Relaxed structures: amorphous Ti75Pb25 oxide

A learned potential made each cell by melting and quenching, and DFT then relaxed it at 0 K.

A cell of the glass, with its volume free (O63Pb9Ti27), relaxed in r2SCAN+rVV10:
99
Lattice="10.8381 0 0 0 10.8381 0 0 0 10.8381" pbc="T T T"
O 7.345 9.259 0.015
O 6.135 3.831 0.169
Ti 0.439 8.677 0.226
Ti 9.627 3.212 0.682
Ti 3.159 3.466 0.838
O 7.913 6.419 1.115
O 9.906 1.519 1.192
Ti 8.32 8.359 1.196
O 4.459 2.243 1.345
O 3.86 5.162 1.319
O 9.85 9.669 1.326
O 1.775 8.38 1.456
O 8.183 3.805 1.633
Ti 6.284 2.96 1.787
O 10.544 4.325 2.016
O 2.177 3.249 2.393
Ti 8.944 5.53 2.366
O 10.254 6.981 2.393
O 6.863 1.331 2.555
Ti 10.342 0 2.783
O 5.839 4.336 2.822
O 7.6 9.022 2.755
Pb 3.357 0.868 2.859
Ti 1.078 7.598 2.944
Ti 4.503 5.604 2.969
O 2.361 6.178 3.081
O 5.127 7.295 3.133
O 5.147 10.196 3.185
Ti 0.547 3.318 3.312
O 0.388 1.516 3.527
O 0.444 9.41 3.585
Ti 6.922 10.73 3.63
O 8.069 5.976 3.832
O 2.927 8.784 3.831
O 8.962 0.023 3.862
O 4.56 2.192 4.232
O 9.433 3.621 4.31
Ti 4.717 8.686 4.315
O 4.03 5.104 4.724
O 1.233 4.093 4.844
Ti 2.222 5.597 4.846
O 0.979 7.227 4.863
Pb 8.399 8.132 4.906
O 7.109 1.156 5.229
Ti 1.693 9.219 5.225
O 6.648 4.053 5.332
O 6.387 9.499 5.258
Ti 8.44 4.756 5.36
Ti 5.655 2.409 5.566
Pb 9.465 1.63 5.657
O 1.177 10.828 5.664
O 9.764 6.028 5.831
O 4.732 7.253 5.754
O 3.582 9.334 6.057
Pb 2.548 2.006 6.169
Ti 5.494 5.478 6.234
O 7.118 6.302 6.404
O 4.836 0.851 6.531
O 4.692 3.601 6.706
O 2.195 6.049 6.669
Ti 0.289 6.681 6.79
Ti 6.843 0.003 6.902
O 8.778 3.709 6.921
O 1.453 8.407 6.964
Ti 3.42 7.512 7.105
O 8.395 10.06 7.091
Ti 4.042 10.336 7.586
O 7.1 1.651 7.819
O 4.462 5.933 7.792
O 2.484 3.43 7.888
O 10.097 7.579 8.032
Pb 0.467 10.366 7.989
O 2.619 0.404 8.071
O 0.174 5.225 8.076
Pb 7.527 7.791 8.319
O 5.824 10.11 8.358
O 10.832 2.578 8.46
Ti 9.522 3.879 8.518
Ti 4.185 4.057 8.48
O 3.728 8.552 8.517
O 6.297 4.356 8.674
O 4.67 2.43 9.235
Ti 6.492 2.546 9.304
Ti 1.351 3.619 9.324
O 8.553 5.619 9.26
Ti 10.377 6.427 9.547
O 8.55 2.967 9.901
O 3.007 4.678 9.93
O 5.964 6.732 10.041
O 1.132 7.111 10.078
Pb 8.853 0.345 10.2
O 0.96 10.024 10.162
O 10.635 4.473 10.31
Ti 6.958 5.348 10.262
O 9.588 7.824 10.546
Pb 3.505 6.993 10.645
O 6.779 1.213 10.664
O 1.84 2.562 10.683
Pb 5.377 10.362 10.714

A cell of the glass, with its volume free (O63Pb9Ti27), relaxed in r2SCAN+rVV10:
99
Lattice="10.8768 0 0 0 10.8768 0 0 0 10.8768" pbc="T T T"
O 5.573 9.163 0.049
Ti 6.236 4.815 0.065
O 3.096 9.961 0.072
Ti 2.434 8.272 0.254
O 4.602 3.933 0.413
O 9.371 7.357 0.473
O 6.012 0.716 0.646
O 10.088 3.502 0.92
O 7.912 5.146 1
Ti 5.57 7.465 1.04
Ti 8.305 3.099 1.248
Ti 4.601 10.664 1.22
O 3.777 7.658 1.419
O 3.384 1.174 1.495
Ti 0.456 4.657 1.49
O 10.381 10.128 1.504
O 8.727 1.275 1.691
O 2.369 5.438 1.733
O 0.844 1.416 1.844
O 5.531 5.677 1.847
Ti 8.534 6.68 1.901
O 1.286 7.818 1.862
Ti 3.98 4.606 2.068
O 7.07 7.873 2.064
O 10.22 5.668 2.472
Ti 10.241 1.146 2.831
O 7.301 3.367 2.797
Ti 0.285 9.14 2.783
O 1.355 3.496 2.858
O 4.816 10.03 2.892
Ti 2.473 1.756 2.966
O 1.887 10.14 3.008
O 3.908 3.104 3.089
O 9.458 7.989 3.216
Ti 2.23 6.793 3.292
O 9.743 2.824 3.625
Pb 7.835 9.653 3.821
O 3.803 5.556 3.857
O 8.126 5.872 3.874
O 10.091 10.553 4.05
Ti 8.342 4.022 4.179
O 3.238 8.012 4.182
Ti 3.345 9.877 4.172
Pb 5.761 1.892 4.253
O 1.101 5.59 4.278
Ti 10.224 6.545 4.333
O 3.453 0.965 4.393
O 0.728 7.891 4.356
O 0.819 1.571 4.475
Ti 0.638 3.592 4.532
Pb 5.905 6.903 4.581
O 9.981 4.667 5.255
O 7.356 3.383 5.489
Ti 3.647 4.678 5.516
O 2.148 3.453 5.579
O 1.827 10.155 5.631
O 4.59 9.633 5.664
Ti 0.247 0.184 5.763
O 6.811 0.329 5.927
O 7.332 8.515 5.868
O 9.712 7.01 6.101
O 4.772 3.142 6.177
O 5.483 5.437 6.247
O 2.88 5.972 6.408
O 9.493 1.452 6.476
Pb 1.486 7.986 6.587
O 10.154 9.604 6.584
Pb 3.177 1.467 6.714
Ti 5.924 9.718 6.815
Ti 9.724 5.323 7.074
Ti 6.439 3.995 7.152
Ti 8.779 8.622 7.165
Ti 7.954 0.932 7.325
O 0.886 0.879 7.447
O 8.068 5.009 7.502
O 10.663 3.717 7.578
O 6.826 2.227 7.878
O 5.575 8.219 8.025
O 7.707 10.015 7.969
Ti 10.488 1.944 8.184
O 0.126 6.034 8.311
O 4.866 10.614 8.268
Pb 4.214 5.99 8.406
O 2.612 4.232 8.734
O 9.19 7.79 8.704
O 5.867 4.354 8.92
O 9.113 1.1 9.049
Ti 0.953 4.354 9.088
Ti 4.688 9.115 9.286
O 3.257 7.906 9.499
O 0.616 2.592 9.65
Pb 5.141 2.158 9.742
Ti 10.465 7.136 9.896
O 0.781 8.43 10.142
O 5.975 6.577 10.389
O 0.574 5.494 10.658
Pb 0.998 0.378 10.753
O 7.146 3.051 10.755
Pb 8.114 10.567 10.838

A cell of the glass, with its volume free (O63Pb9Ti27), relaxed in r2SCAN+rVV10:
99
Lattice="10.8491 0 0 0 10.8491 0 0 0 10.8491" pbc="T T T"
O 10.354 7.81 0.096
O 2.026 1.299 0.498
O 3.946 3.535 0.566
O 9.906 5.406 0.568
O 9.96 10.36 0.747
Ti 7.312 8.236 0.968
Ti 3.92 1.62 1.102
Pb 1.441 3.855 1.075
Ti 4.447 8.771 1.096
O 3.883 6.449 1.165
Pb 5.831 5.192 1.334
O 8.436 1.727 1.398
O 5.862 1.904 1.441
O 4.074 10.545 1.381
O 7.424 10.019 1.525
Pb 1.523 10.053 1.583
Ti 10.289 6.723 1.721
O 5.992 7.627 1.94
Ti 8.843 0.191 2.122
O 8.708 7.562 2.132
O 1.239 6.954 2.41
Ti 6.988 2.384 2.798
O 8.194 3.868 2.934
Ti 3.064 6.422 2.899
O 3.778 2.229 2.968
O 0.11 3.133 2.988
O 2.62 4.639 3.025
O 3.625 8.394 2.956
O 1.86 0.634 3.3
O 10.213 0.345 3.417
O 4.759 5.694 3.613
O 10.212 5.828 3.557
O 7.513 0.943 3.754
O 5.878 3.299 3.977
Ti 4.1 3.98 4.009
Ti 9.59 4.079 3.973
Ti 0.556 1.735 4.089
Pb 7.362 6.833 4.197
O 8.435 9.456 4.192
O 5.016 10.747 4.21
Ti 3.419 0.979 4.403
Ti 0.686 6.882 4.539
O 0.374 8.685 4.471
O 6.018 8.595 4.622
Ti 4.155 8.998 4.617
O 2.493 6.689 4.791
Ti 6.808 10.262 4.775
Ti 10.028 9.957 4.904
O 2.098 2.329 5.057
O 9.938 2.659 5.128
O 2.874 10.194 5.25
O 8.596 4.879 5.607
O 0.208 0.608 5.829
O 3.677 4.362 5.753
O 4.282 1.732 6.02
O 0.005 6.401 6.106
O 4.062 8.038 6.221
O 8.282 7.443 6.331
Pb 6.703 3.425 6.515
Ti 3.737 6.212 6.586
O 7.09 10.295 6.563
O 9.766 9.606 6.701
Ti 2.95 2.657 6.763
Ti 9.208 6.014 6.888
Ti 10.41 2.131 6.951
O 5.609 5.634 7.012
O 0.929 3.394 7.112
Pb 1.45 9.792 7.072
O 8.78 2.754 7.441
O 2.24 5.873 7.451
Ti 8.234 9.066 7.573
O 2.309 1.135 7.909
O 6.644 8.097 8.211
O 3.527 3.607 8.289
Pb 4.763 9.313 8.283
O 7.965 5.552 8.421
Ti 1.263 4.678 8.523
O 4.222 7.132 8.517
O 10.369 5.281 8.62
Ti 6.22 6.329 8.589
O 9.586 7.851 8.614
O 10.525 1.403 8.699
O 6.416 3.102 9.166
O 8.519 10.015 9.195
Ti 1.359 1.296 9.471
Pb 8.767 3.209 9.617
O 0.884 10.163 9.558
O 1.216 3.17 9.666
Ti 4.686 3.272 9.665
Ti 9.342 6.488 9.83
O 5.141 5.418 9.941
Ti 10.12 9.461 9.987
O 4.431 1.466 10.077
O 1.948 5.679 10.06
Ti 3.458 6.592 10.154
Pb 6.689 0.549 10.501
O 7.633 6.877 10.515
O 3.194 8.405 10.644
O 5.8 9.015 10.682
